Relaxed surfaces of Gd2IrO6 (P212121)

Miller indices refer to the conventional cell with roughly a = 5.3 Å, b = 9.1 Å, c = 10.0 Å. A slab's termination, or an adsorbate's site, needn't be the most stable one. Unless it was free, the lattice is the bulk crystal's, which may come from another functional.

A (120) slab (32 Gd, 16 Ir and 96 O atoms, net moment 4 μB), relaxed in r2SCAN:
144
Lattice="9.9002 0 0 0 14.039 0 0 0 31.6333" pbc="T T F"
O 1.718 1.66 7.578
O 4.98 9.627 8.837
O 0.087 3.257 8.892
O 2.063 8.584 8.951
Ir 1.271 1.848 9.237
O 0.012 0.514 9.498
O 2.562 0.451 9.816
O 4.303 7.239 9.786
Ir 3.591 9.134 9.781
O 2.595 3.065 9.852
O -0.001 10.684 9.936
O 3.16 11.138 9.859
O 7.268 11.585 9.876
O 5.301 3.599 10.08
Gd 3.562 5.224 10.107
Gd 1.427 12.488 10.128
Gd 0.497 8.62 10.63
Gd 9.493 4.309 10.781
O 7.48 5.493 10.76
O 7.997 8.991 10.861
Gd 5.204 11.536 10.867
Gd 4.054 1.643 10.99
O 1.576 5.621 11.046
Gd 6.218 7.543 11.13
Ir 8.404 10.887 11.15
O 0.6 2.247 11.347
O 7.719 2.857 11.25
O 4.913 9.369 11.342
O 2.46 9.017 11.423
Gd 8.777 0.819 11.543
Ir 6.362 4.127 11.594
O 9.214 12.635 11.571
O 4.772 13.622 11.719
O 4.996 5.554 11.762
O 2.023 12.743 12.174
O 7.007 11.201 12.408
O 5.201 2.914 12.522
O 0.162 7.238 12.451
O 9.675 10.212 12.574
O 0.025 4.461 13.004
Ir 1.413 5.869 13.022
O 3.222 1.209 13.135
O 4.302 11.397 13.147
O 2.627 4.417 13.332
O 2.899 6.982 13.301
Gd 3.682 9.16 13.325
Ir 3.578 13.225 13.251
O 7.354 1.075 13.374
O 6.902 4.664 13.383
O 5.745 7.708 13.372
O 0.031 0.48 13.506
Gd 1.321 2.457 13.55
Gd 0.414 12.188 13.71
Gd 4.644 5.46 14.006
Gd 9.586 8.564 14.205
Gd 5.343 1.653 14.396
Gd 6.291 11.542 14.523
O 1.789 9.582 14.589
O 7.607 9.587 14.678
O 2.412 13.002 14.712
O 4.981 13.483 14.661
O 0.77 6.214 14.806
O 8.177 12.894 14.763
Ir 8.513 0.736 14.853
Gd 8.631 4.837 14.921
O 7.925 7.001 14.904
O 9.234 2.569 14.994
Ir 6.454 8.141 15.147
O 5.069 9.541 15.18
O 4.81 3.646 15.367
O 2.126 2.773 15.667
O 5.223 6.796 15.771
O 0.273 11.235 15.862
O 7.076 1.219 15.966
O 9.76 0.346 16.267
O 0.119 8.49 16.454
Ir 1.503 9.891 16.487
O 4.284 1.423 16.64
O 2.975 11.03 16.729
Gd 3.681 13.195 16.712
Ir 3.563 3.256 16.78
O 5.72 11.817 16.827
O 7.362 5.029 16.921
O 3.227 5.137 16.87
O 0.031 4.548 16.973
O 2.657 8.444 16.956
O 6.739 8.449 17.044
Gd 1.341 6.489 17.11
Gd 0.393 2.339 17.237
Gd 4.636 9.467 17.428
Gd 9.594 12.571 17.627
Gd 5.364 5.843 17.924
Gd 6.271 1.535 18.083
O 4.981 3.512 18.127
O 2.404 2.917 18.259
Gd 8.632 8.871 18.308
O 0.795 10.323 18.261
O 7.849 11.049 18.333
O 1.952 13.368 18.25
O 7.577 13.614 18.302
Ir 8.528 4.806 18.382
O 8.173 2.783 18.498
O 9.252 6.634 18.486
Ir 6.363 12.162 18.611
O 4.975 13.57 18.63
O 0.251 1.078 19.112
O 4.725 7.819 19.06
O 2.057 6.83 19.225
O 5.112 10.793 19.182
O 6.973 5.288 19.46
O 9.722 4.409 19.914
O 0.046 12.477 19.872
Ir 1.412 13.904 20.04
Gd 3.827 3.173 20.09
O 4.264 5.396 20.063
O 7.41 9.014 20.21
O 5.55 1.745 20.286
O 9.863 8.662 20.292
O 2.769 1.135 20.383
Ir 3.454 7.145 20.483
Gd 1.268 10.488 20.504
Gd 9.004 2.349 20.644
O 6.526 12.41 20.587
Gd 0.254 6.495 20.766
O 3.047 9.04 20.773
O 2.529 12.538 20.873
Gd 4.543 13.722 20.852
Gd 5.447 9.411 21.004
Gd 6.378 5.543 21.505
Gd 8.512 12.807 21.526
O 0.351 0.393 21.553
O 4.949 7.347 21.697
O 7.545 0.927 21.782
O 7.512 3.541 21.817
O 2.317 6.446 21.758
O 8.11 6.893 21.774
O 9.254 10.792 21.847
Ir 8.541 8.897 21.852
O 4.962 3.478 22.135
Ir 6.221 2.144 22.397
O 5.037 0.735 22.741
O 7.013 9.447 22.683
O 0.03 8.404 22.796
O 6.668 2.332 24.055

A (120) slab with O added as an adsorbate (32 Gd, 16 Ir and 97 O atoms, net moment 6 μB), relaxed in r2SCAN with the first 124 atoms held:
145
Lattice="9.9002 0 0 0 14.039 0 0 0 31.6333" pbc="T T F"
O 1.718 1.66 6.328
O 0.087 3.257 7.642
O 4.98 9.627 7.587
O 2.063 8.584 7.701
Ir 1.271 1.848 7.987
O 0.012 0.514 8.248
O 4.303 7.239 8.536
Ir 3.591 9.134 8.531
O 2.562 0.451 8.566
O 2.595 3.065 8.602
O 3.16 11.138 8.609
O 7.268 11.585 8.626
O -0.001 10.684 8.686
O 5.301 3.599 8.83
Gd 3.562 5.224 8.857
Gd 1.427 12.488 8.878
Gd 0.497 8.62 9.38
Gd 9.493 4.309 9.531
O 7.48 5.493 9.51
O 7.997 8.991 9.611
Gd 5.204 11.536 9.617
Gd 4.054 1.643 9.74
O 1.576 5.621 9.796
Gd 6.218 7.543 9.88
Ir 8.404 10.887 9.9
O 7.719 2.857 10
O 0.6 2.247 10.097
O 4.913 9.369 10.092
O 2.46 9.017 10.173
Gd 8.777 0.819 10.293
Ir 6.362 4.127 10.344
O 9.214 12.635 10.321
O 4.996 5.554 10.512
O 4.772 13.622 10.469
O 2.023 12.743 10.924
O 0.162 7.238 11.201
O 7.007 11.201 11.158
O 5.201 2.914 11.272
O 9.675 10.212 11.324
O 0.025 4.461 11.754
Ir 1.413 5.869 11.772
O 3.222 1.209 11.885
O 4.302 11.397 11.897
Ir 3.578 13.225 12.001
O 7.354 1.075 12.124
O 2.627 4.417 12.082
O 6.902 4.664 12.133
O 2.899 6.982 12.051
O 5.745 7.708 12.122
Gd 3.682 9.16 12.075
O 0.031 0.48 12.256
Gd 1.321 2.457 12.3
Gd 0.414 12.188 12.46
Gd 4.644 5.46 12.756
Gd 9.586 8.564 12.955
Gd 5.343 1.653 13.146
O 1.789 9.582 13.339
Gd 6.291 11.542 13.273
O 7.607 9.587 13.428
O 4.981 13.483 13.411
O 8.177 12.894 13.513
O 2.412 13.002 13.462
Ir 8.513 0.736 13.603
O 0.77 6.214 13.556
O 9.234 2.569 13.744
Gd 8.631 4.837 13.671
O 7.925 7.001 13.654
Ir 6.454 8.141 13.897
O 5.069 9.541 13.93
O 4.81 3.646 14.117
O 2.126 2.773 14.417
O 5.223 6.796 14.521
O 0.273 11.235 14.612
O 7.076 1.219 14.716
O 9.76 0.346 15.017
O 0.119 8.49 15.204
Ir 1.503 9.891 15.237
O 4.284 1.423 15.39
Ir 3.563 3.256 15.53
O 2.975 11.03 15.479
Gd 3.681 13.195 15.462
O 3.227 5.137 15.62
O 5.72 11.817 15.577
O 0.031 4.548 15.723
O 7.362 5.029 15.671
O 2.657 8.444 15.706
O 6.739 8.449 15.794
Gd 1.341 6.489 15.86
Gd 0.393 2.339 15.987
Gd 4.636 9.467 16.178
Gd 9.594 12.571 16.377
Gd 5.364 5.843 16.674
Gd 6.271 1.535 16.833
O 4.981 3.512 16.877
O 2.404 2.917 17.009
O 0.795 10.323 17.011
O 1.952 13.368 17
Ir 8.528 4.806 17.132
Gd 8.632 8.871 17.058
O 7.849 11.049 17.083
O 7.577 13.614 17.052
O 8.173 2.783 17.248
O 9.252 6.634 17.236
Ir 6.363 12.162 17.361
O 4.975 13.57 17.38
O 4.725 7.819 17.81
O 0.251 1.078 17.862
O 5.112 10.793 17.932
O 2.057 6.83 17.975
O 6.973 5.288 18.21
O 0.046 12.477 18.622
O 9.722 4.409 18.664
Gd 3.827 3.173 18.84
O 4.264 5.396 18.813
Ir 1.412 13.904 18.79
O 5.55 1.745 19.036
O 9.863 8.662 19.042
O 7.41 9.014 18.96
O 2.769 1.135 19.133
Ir 3.454 7.145 19.233
Gd 1.268 10.488 19.254
O 6.526 12.41 19.337
O 3.047 9.04 19.523
O 2.529 12.538 19.623
Gd 8.996 2.336 19.403
Gd 0.29 6.469 19.489
Gd 4.539 13.583 19.721
Gd 5.337 9.58 19.852
Gd 6.331 5.54 20.234
O 0.331 0.388 20.303
Gd 8.497 12.831 20.284
O 4.935 7.382 20.448
O 7.525 0.92 20.532
O 7.512 3.565 20.526
O 2.315 6.434 20.507
O 8.126 6.91 20.466
Ir 8.504 8.87 20.568
O 9.197 10.747 20.558
O 4.965 3.544 20.85
O 4.917 11.582 20.85
Ir 6.2 2.173 21.111
O 4.968 0.843 21.507
O 9.897 8.388 21.518
O 7.068 9.315 21.516
O 6.673 2.381 22.763

A (120) slab with O added as an adsorbate (32 Gd, 16 Ir and 97 O atoms, net moment 2.7 μB), relaxed in r2SCAN with the first 124 atoms held:
145
Lattice="9.9002 0 0 0 14.039 0 0 0 31.6333" pbc="T T F"
O 1.718 1.66 6.328
O 0.087 3.257 7.642
O 4.98 9.627 7.587
O 2.063 8.584 7.701
Ir 1.271 1.848 7.987
O 0.012 0.514 8.248
O 4.303 7.239 8.536
Ir 3.591 9.134 8.531
O 2.562 0.451 8.566
O 2.595 3.065 8.602
O 3.16 11.138 8.609
O 7.268 11.585 8.626
O -0.001 10.684 8.686
O 5.301 3.599 8.83
Gd 3.562 5.224 8.857
Gd 1.427 12.488 8.878
Gd 0.497 8.62 9.38
Gd 9.493 4.309 9.531
O 7.48 5.493 9.51
O 7.997 8.991 9.611
Gd 5.204 11.536 9.617
Gd 4.054 1.643 9.74
O 1.576 5.621 9.796
Gd 6.218 7.543 9.88
Ir 8.404 10.887 9.9
O 7.719 2.857 10
O 0.6 2.247 10.097
O 4.913 9.369 10.092
O 2.46 9.017 10.173
Gd 8.777 0.819 10.293
Ir 6.362 4.127 10.344
O 9.214 12.635 10.321
O 4.996 5.554 10.512
O 4.772 13.622 10.469
O 2.023 12.743 10.924
O 0.162 7.238 11.201
O 7.007 11.201 11.158
O 5.201 2.914 11.272
O 9.675 10.212 11.324
O 0.025 4.461 11.754
Ir 1.413 5.869 11.772
O 3.222 1.209 11.885
O 4.302 11.397 11.897
Ir 3.578 13.225 12.001
O 7.354 1.075 12.124
O 2.627 4.417 12.082
O 6.902 4.664 12.133
O 2.899 6.982 12.051
O 5.745 7.708 12.122
Gd 3.682 9.16 12.075
O 0.031 0.48 12.256
Gd 1.321 2.457 12.3
Gd 0.414 12.188 12.46
Gd 4.644 5.46 12.756
Gd 9.586 8.564 12.955
Gd 5.343 1.653 13.146
O 1.789 9.582 13.339
Gd 6.291 11.542 13.273
O 7.607 9.587 13.428
O 4.981 13.483 13.411
O 8.177 12.894 13.513
O 2.412 13.002 13.462
Ir 8.513 0.736 13.603
O 0.77 6.214 13.556
O 9.234 2.569 13.744
Gd 8.631 4.837 13.671
O 7.925 7.001 13.654
Ir 6.454 8.141 13.897
O 5.069 9.541 13.93
O 4.81 3.646 14.117
O 2.126 2.773 14.417
O 5.223 6.796 14.521
O 0.273 11.235 14.612
O 7.076 1.219 14.716
O 9.76 0.346 15.017
O 0.119 8.49 15.204
Ir 1.503 9.891 15.237
O 4.284 1.423 15.39
Ir 3.563 3.256 15.53
O 2.975 11.03 15.479
Gd 3.681 13.195 15.462
O 3.227 5.137 15.62
O 5.72 11.817 15.577
O 0.031 4.548 15.723
O 7.362 5.029 15.671
O 2.657 8.444 15.706
O 6.739 8.449 15.794
Gd 1.341 6.489 15.86
Gd 0.393 2.339 15.987
Gd 4.636 9.467 16.178
Gd 9.594 12.571 16.377
Gd 5.364 5.843 16.674
Gd 6.271 1.535 16.833
O 4.981 3.512 16.877
O 2.404 2.917 17.009
O 0.795 10.323 17.011
O 1.952 13.368 17
Ir 8.528 4.806 17.132
Gd 8.632 8.871 17.058
O 7.849 11.049 17.083
O 7.577 13.614 17.052
O 8.173 2.783 17.248
O 9.252 6.634 17.236
Ir 6.363 12.162 17.361
O 4.975 13.57 17.38
O 4.725 7.819 17.81
O 0.251 1.078 17.862
O 5.112 10.793 17.932
O 2.057 6.83 17.975
O 6.973 5.288 18.21
O 0.046 12.477 18.622
O 9.722 4.409 18.664
Gd 3.827 3.173 18.84
O 4.264 5.396 18.813
Ir 1.412 13.904 18.79
O 5.55 1.745 19.036
O 9.863 8.662 19.042
O 7.41 9.014 18.96
O 2.769 1.135 19.133
Ir 3.454 7.145 19.233
Gd 1.268 10.488 19.254
O 6.526 12.41 19.337
O 3.047 9.04 19.523
O 2.529 12.538 19.623
Gd 8.985 2.323 19.415
Gd 0.278 6.47 19.493
Gd 4.503 13.705 19.666
Gd 5.402 9.444 19.77
Gd 6.32 5.499 20.249
O 0.376 0.372 20.333
O 5.739 11.751 20.357
Gd 8.588 12.86 20.394
O 7.505 3.544 20.485
O 2.315 6.443 20.505
O 8.127 6.9 20.48
O 4.931 7.342 20.46
O 7.569 0.857 20.554
Ir 8.525 8.852 20.587
O 9.207 10.753 20.584
O 4.943 3.574 20.862
Ir 6.186 2.161 21.072
O 4.949 0.822 21.473
O 0.028 8.382 21.535
O 7.059 9.288 21.51
O 6.677 2.382 22.733

A (120) slab with O added as an adsorbate (32 Gd, 16 Ir and 97 O atoms, net moment 4 μB), relaxed in r2SCAN with the first 124 atoms held:
145
Lattice="9.9002 0 0 0 14.039 0 0 0 31.6333" pbc="T T F"
O 1.718 1.66 6.328
O 0.087 3.257 7.642
O 4.98 9.627 7.587
O 2.063 8.584 7.701
Ir 1.271 1.848 7.987
O 0.012 0.514 8.248
O 4.303 7.239 8.536
Ir 3.591 9.134 8.531
O 2.562 0.451 8.566
O 2.595 3.065 8.602
O 3.16 11.138 8.609
O 7.268 11.585 8.626
O -0.001 10.684 8.686
O 5.301 3.599 8.83
Gd 3.562 5.224 8.857
Gd 1.427 12.488 8.878
Gd 0.497 8.62 9.38
Gd 9.493 4.309 9.531
O 7.48 5.493 9.51
O 7.997 8.991 9.611
Gd 5.204 11.536 9.617
Gd 4.054 1.643 9.74
O 1.576 5.621 9.796
Gd 6.218 7.543 9.88
Ir 8.404 10.887 9.9
O 7.719 2.857 10
O 0.6 2.247 10.097
O 4.913 9.369 10.092
O 2.46 9.017 10.173
Gd 8.777 0.819 10.293
Ir 6.362 4.127 10.344
O 9.214 12.635 10.321
O 4.996 5.554 10.512
O 4.772 13.622 10.469
O 2.023 12.743 10.924
O 0.162 7.238 11.201
O 7.007 11.201 11.158
O 5.201 2.914 11.272
O 9.675 10.212 11.324
O 0.025 4.461 11.754
Ir 1.413 5.869 11.772
O 3.222 1.209 11.885
O 4.302 11.397 11.897
Ir 3.578 13.225 12.001
O 7.354 1.075 12.124
O 2.627 4.417 12.082
O 6.902 4.664 12.133
O 2.899 6.982 12.051
O 5.745 7.708 12.122
Gd 3.682 9.16 12.075
O 0.031 0.48 12.256
Gd 1.321 2.457 12.3
Gd 0.414 12.188 12.46
Gd 4.644 5.46 12.756
Gd 9.586 8.564 12.955
Gd 5.343 1.653 13.146
O 1.789 9.582 13.339
Gd 6.291 11.542 13.273
O 7.607 9.587 13.428
O 4.981 13.483 13.411
O 8.177 12.894 13.513
O 2.412 13.002 13.462
Ir 8.513 0.736 13.603
O 0.77 6.214 13.556
O 9.234 2.569 13.744
Gd 8.631 4.837 13.671
O 7.925 7.001 13.654
Ir 6.454 8.141 13.897
O 5.069 9.541 13.93
O 4.81 3.646 14.117
O 2.126 2.773 14.417
O 5.223 6.796 14.521
O 0.273 11.235 14.612
O 7.076 1.219 14.716
O 9.76 0.346 15.017
O 0.119 8.49 15.204
Ir 1.503 9.891 15.237
O 4.284 1.423 15.39
Ir 3.563 3.256 15.53
O 2.975 11.03 15.479
Gd 3.681 13.195 15.462
O 3.227 5.137 15.62
O 5.72 11.817 15.577
O 0.031 4.548 15.723
O 7.362 5.029 15.671
O 2.657 8.444 15.706
O 6.739 8.449 15.794
Gd 1.341 6.489 15.86
Gd 0.393 2.339 15.987
Gd 4.636 9.467 16.178
Gd 9.594 12.571 16.377
Gd 5.364 5.843 16.674
Gd 6.271 1.535 16.833
O 4.981 3.512 16.877
O 2.404 2.917 17.009
O 0.795 10.323 17.011
O 1.952 13.368 17
Ir 8.528 4.806 17.132
Gd 8.632 8.871 17.058
O 7.849 11.049 17.083
O 7.577 13.614 17.052
O 8.173 2.783 17.248
O 9.252 6.634 17.236
Ir 6.363 12.162 17.361
O 4.975 13.57 17.38
O 4.725 7.819 17.81
O 0.251 1.078 17.862
O 5.112 10.793 17.932
O 2.057 6.83 17.975
O 6.973 5.288 18.21
O 0.046 12.477 18.622
O 9.722 4.409 18.664
Gd 3.827 3.173 18.84
O 4.264 5.396 18.813
Ir 1.412 13.904 18.79
O 5.55 1.745 19.036
O 9.863 8.662 19.042
O 7.41 9.014 18.96
O 2.769 1.135 19.133
Ir 3.454 7.145 19.233
Gd 1.268 10.488 19.254
O 6.526 12.41 19.337
O 3.047 9.04 19.523
O 2.529 12.538 19.623
Gd 9.065 2.363 19.425
Gd 0.239 6.434 19.537
Gd 4.543 13.729 19.604
Gd 5.455 9.411 19.755
O 0.363 0.382 20.312
O 1.95 4.966 20.26
Gd 6.365 5.531 20.262
Gd 8.514 12.804 20.276
O 7.573 0.935 20.499
O 7.528 3.546 20.546
O 8.095 6.888 20.518
O 4.931 7.351 20.469
O 2.413 6.241 20.624
Ir 8.552 8.882 20.599
O 9.263 10.781 20.6
O 4.992 3.471 20.885
Ir 6.247 2.139 21.132
O 7.025 9.437 21.428
O 5.079 0.717 21.489
O 0.045 8.37 21.531
O 6.706 2.325 22.788

A (120) slab with O added as an adsorbate (32 Gd, 16 Ir and 97 O atoms, net moment 4 μB), relaxed in r2SCAN with the first 124 atoms held:
145
Lattice="9.9002 0 0 0 14.039 0 0 0 31.6333" pbc="T T F"
O 1.718 1.66 6.328
O 0.087 3.257 7.642
O 4.98 9.627 7.587
O 2.063 8.584 7.701
Ir 1.271 1.848 7.987
O 0.012 0.514 8.248
O 4.303 7.239 8.536
Ir 3.591 9.134 8.531
O 2.562 0.451 8.566
O 2.595 3.065 8.602
O 3.16 11.138 8.609
O 7.268 11.585 8.626
O -0.001 10.684 8.686
O 5.301 3.599 8.83
Gd 3.562 5.224 8.857
Gd 1.427 12.488 8.878
Gd 0.497 8.62 9.38
Gd 9.493 4.309 9.531
O 7.48 5.493 9.51
O 7.997 8.991 9.611
Gd 5.204 11.536 9.617
Gd 4.054 1.643 9.74
O 1.576 5.621 9.796
Gd 6.218 7.543 9.88
Ir 8.404 10.887 9.9
O 7.719 2.857 10
O 0.6 2.247 10.097
O 4.913 9.369 10.092
O 2.46 9.017 10.173
Gd 8.777 0.819 10.293
Ir 6.362 4.127 10.344
O 9.214 12.635 10.321
O 4.996 5.554 10.512
O 4.772 13.622 10.469
O 2.023 12.743 10.924
O 0.162 7.238 11.201
O 7.007 11.201 11.158
O 5.201 2.914 11.272
O 9.675 10.212 11.324
O 0.025 4.461 11.754
Ir 1.413 5.869 11.772
O 3.222 1.209 11.885
O 4.302 11.397 11.897
Ir 3.578 13.225 12.001
O 7.354 1.075 12.124
O 2.627 4.417 12.082
O 6.902 4.664 12.133
O 2.899 6.982 12.051
O 5.745 7.708 12.122
Gd 3.682 9.16 12.075
O 0.031 0.48 12.256
Gd 1.321 2.457 12.3
Gd 0.414 12.188 12.46
Gd 4.644 5.46 12.756
Gd 9.586 8.564 12.955
Gd 5.343 1.653 13.146
O 1.789 9.582 13.339
Gd 6.291 11.542 13.273
O 7.607 9.587 13.428
O 4.981 13.483 13.411
O 8.177 12.894 13.513
O 2.412 13.002 13.462
Ir 8.513 0.736 13.603
O 0.77 6.214 13.556
O 9.234 2.569 13.744
Gd 8.631 4.837 13.671
O 7.925 7.001 13.654
Ir 6.454 8.141 13.897
O 5.069 9.541 13.93
O 4.81 3.646 14.117
O 2.126 2.773 14.417
O 5.223 6.796 14.521
O 0.273 11.235 14.612
O 7.076 1.219 14.716
O 9.76 0.346 15.017
O 0.119 8.49 15.204
Ir 1.503 9.891 15.237
O 4.284 1.423 15.39
Ir 3.563 3.256 15.53
O 2.975 11.03 15.479
Gd 3.681 13.195 15.462
O 3.227 5.137 15.62
O 5.72 11.817 15.577
O 0.031 4.548 15.723
O 7.362 5.029 15.671
O 2.657 8.444 15.706
O 6.739 8.449 15.794
Gd 1.341 6.489 15.86
Gd 0.393 2.339 15.987
Gd 4.636 9.467 16.178
Gd 9.594 12.571 16.377
Gd 5.364 5.843 16.674
Gd 6.271 1.535 16.833
O 4.981 3.512 16.877
O 2.404 2.917 17.009
O 0.795 10.323 17.011
O 1.952 13.368 17
Ir 8.528 4.806 17.132
Gd 8.632 8.871 17.058
O 7.849 11.049 17.083
O 7.577 13.614 17.052
O 8.173 2.783 17.248
O 9.252 6.634 17.236
Ir 6.363 12.162 17.361
O 4.975 13.57 17.38
O 4.725 7.819 17.81
O 0.251 1.078 17.862
O 5.112 10.793 17.932
O 2.057 6.83 17.975
O 6.973 5.288 18.21
O 0.046 12.477 18.622
O 9.722 4.409 18.664
Gd 3.827 3.173 18.84
O 4.264 5.396 18.813
Ir 1.412 13.904 18.79
O 5.55 1.745 19.036
O 9.863 8.662 19.042
O 7.41 9.014 18.96
O 2.769 1.135 19.133
Ir 3.454 7.145 19.233
Gd 1.268 10.488 19.254
O 6.526 12.41 19.337
O 3.047 9.04 19.523
O 2.529 12.538 19.623
Gd 8.964 2.427 19.437
Gd 0.258 6.491 19.523
Gd 4.519 13.726 19.602
Gd 5.44 9.409 19.754
Gd 6.364 5.541 20.268
Gd 8.464 12.776 20.262
O 0.517 0.315 20.5
O 7.543 0.909 20.541
O 2.319 6.456 20.511
O 8.104 6.891 20.516
O 4.944 7.35 20.452
O 7.47 3.567 20.612
Ir 8.534 8.889 20.6
O 9.233 10.788 20.593
O 0.609 1.66 20.908
O 4.944 3.447 20.9
Ir 6.211 2.124 21.162
O 7.007 9.439 21.433
O 5.04 0.704 21.495
O 0.023 8.4 21.544
O 6.654 2.297 22.82

A (120) slab with OH added as an adsorbate (32 Gd, 1 H, 16 Ir and 97 O atoms, net moment 5 μB), relaxed in r2SCAN with the first 124 atoms held:
146
Lattice="9.9002 0 0 0 14.039 0 0 0 31.6333" pbc="T T F"
O 1.718 1.66 6.328
O 0.087 3.257 7.642
O 4.98 9.627 7.587
O 2.063 8.584 7.701
Ir 1.271 1.848 7.987
O 0.012 0.514 8.248
O 4.303 7.239 8.536
Ir 3.591 9.134 8.531
O 2.562 0.451 8.566
O 2.595 3.065 8.602
O 3.16 11.138 8.609
O 7.268 11.585 8.626
O -0.001 10.684 8.686
O 5.301 3.599 8.83
Gd 3.562 5.224 8.857
Gd 1.427 12.488 8.878
Gd 0.497 8.62 9.38
Gd 9.493 4.309 9.531
O 7.48 5.493 9.51
O 7.997 8.991 9.611
Gd 5.204 11.536 9.617
Gd 4.054 1.643 9.74
O 1.576 5.621 9.796
Gd 6.218 7.543 9.88
Ir 8.404 10.887 9.9
O 7.719 2.857 10
O 0.6 2.247 10.097
O 4.913 9.369 10.092
O 2.46 9.017 10.173
Gd 8.777 0.819 10.293
Ir 6.362 4.127 10.344
O 9.214 12.635 10.321
O 4.996 5.554 10.512
O 4.772 13.622 10.469
O 2.023 12.743 10.924
O 0.162 7.238 11.201
O 7.007 11.201 11.158
O 5.201 2.914 11.272
O 9.675 10.212 11.324
O 0.025 4.461 11.754
Ir 1.413 5.869 11.772
O 3.222 1.209 11.885
O 4.302 11.397 11.897
Ir 3.578 13.225 12.001
O 7.354 1.075 12.124
O 2.627 4.417 12.082
O 6.902 4.664 12.133
O 2.899 6.982 12.051
O 5.745 7.708 12.122
Gd 3.682 9.16 12.075
O 0.031 0.48 12.256
Gd 1.321 2.457 12.3
Gd 0.414 12.188 12.46
Gd 4.644 5.46 12.756
Gd 9.586 8.564 12.955
Gd 5.343 1.653 13.146
O 1.789 9.582 13.339
Gd 6.291 11.542 13.273
O 7.607 9.587 13.428
O 4.981 13.483 13.411
O 8.177 12.894 13.513
O 2.412 13.002 13.462
Ir 8.513 0.736 13.603
O 0.77 6.214 13.556
O 9.234 2.569 13.744
Gd 8.631 4.837 13.671
O 7.925 7.001 13.654
Ir 6.454 8.141 13.897
O 5.069 9.541 13.93
O 4.81 3.646 14.117
O 2.126 2.773 14.417
O 5.223 6.796 14.521
O 0.273 11.235 14.612
O 7.076 1.219 14.716
O 9.76 0.346 15.017
O 0.119 8.49 15.204
Ir 1.503 9.891 15.237
O 4.284 1.423 15.39
Ir 3.563 3.256 15.53
O 2.975 11.03 15.479
Gd 3.681 13.195 15.462
O 3.227 5.137 15.62
O 5.72 11.817 15.577
O 0.031 4.548 15.723
O 7.362 5.029 15.671
O 2.657 8.444 15.706
O 6.739 8.449 15.794
Gd 1.341 6.489 15.86
Gd 0.393 2.339 15.987
Gd 4.636 9.467 16.178
Gd 9.594 12.571 16.377
Gd 5.364 5.843 16.674
Gd 6.271 1.535 16.833
O 4.981 3.512 16.877
O 2.404 2.917 17.009
O 0.795 10.323 17.011
O 1.952 13.368 17
Ir 8.528 4.806 17.132
Gd 8.632 8.871 17.058
O 7.849 11.049 17.083
O 7.577 13.614 17.052
O 8.173 2.783 17.248
O 9.252 6.634 17.236
Ir 6.363 12.162 17.361
O 4.975 13.57 17.38
O 4.725 7.819 17.81
O 0.251 1.078 17.862
O 5.112 10.793 17.932
O 2.057 6.83 17.975
O 6.973 5.288 18.21
O 0.046 12.477 18.622
O 9.722 4.409 18.664
Gd 3.827 3.173 18.84
O 4.264 5.396 18.813
Ir 1.412 13.904 18.79
O 5.55 1.745 19.036
O 9.863 8.662 19.042
O 7.41 9.014 18.96
O 2.769 1.135 19.133
Ir 3.454 7.145 19.233
Gd 1.268 10.488 19.254
O 6.526 12.41 19.337
O 3.047 9.04 19.523
O 2.529 12.538 19.623
Gd 8.995 2.335 19.401
Gd 0.288 6.471 19.489
Gd 4.549 13.538 19.734
Gd 5.315 9.611 19.876
Gd 6.326 5.543 20.231
O 0.332 0.389 20.303
Gd 8.49 12.828 20.265
O 4.939 7.395 20.445
O 7.527 0.921 20.527
O 7.498 3.559 20.525
O 2.315 6.435 20.508
O 8.12 6.909 20.464
Ir 8.495 8.871 20.564
O 9.196 10.745 20.558
O 4.955 3.53 20.856
O 4.689 11.478 21.025
Ir 6.192 2.161 21.104
O 4.975 0.81 21.498
O 9.889 8.385 21.515
O 7.062 9.321 21.52
H 4.138 11.436 21.812
O 6.663 2.36 22.759
